Relaxed crystal structures

CaGa2As2O7 (R32), relaxed in r2SCAN+rVV10:
{"group": "R32", "cell": {"a": 5.161, "c": 23.408}, "sites": [["Ca", "3a", 0, 0, 0], ["Ga", "6c", 0, 0, 0.4244], ["As", "6c", 0, 0, 0.2311], ["O", "3b", 0, 0, 0.5], ["O", "18f", 0.0233, 0.3089, 0.2705]]}

SrGa2Sb2O7 (R32), relaxed in r2SCAN+rVV10:
{"group": "R32", "cell": {"a": 5.407, "c": 23.722}, "sites": [["Sr", "3a", 0, 0, 0], ["Ga", "6c", 0, 0, 0.4242], ["Sb", "6c", 0, 0, 0.2224], ["O", "3b", 0, 0, 0.5], ["O", "18f", 0.0117, 0.6296, 0.9345]]}
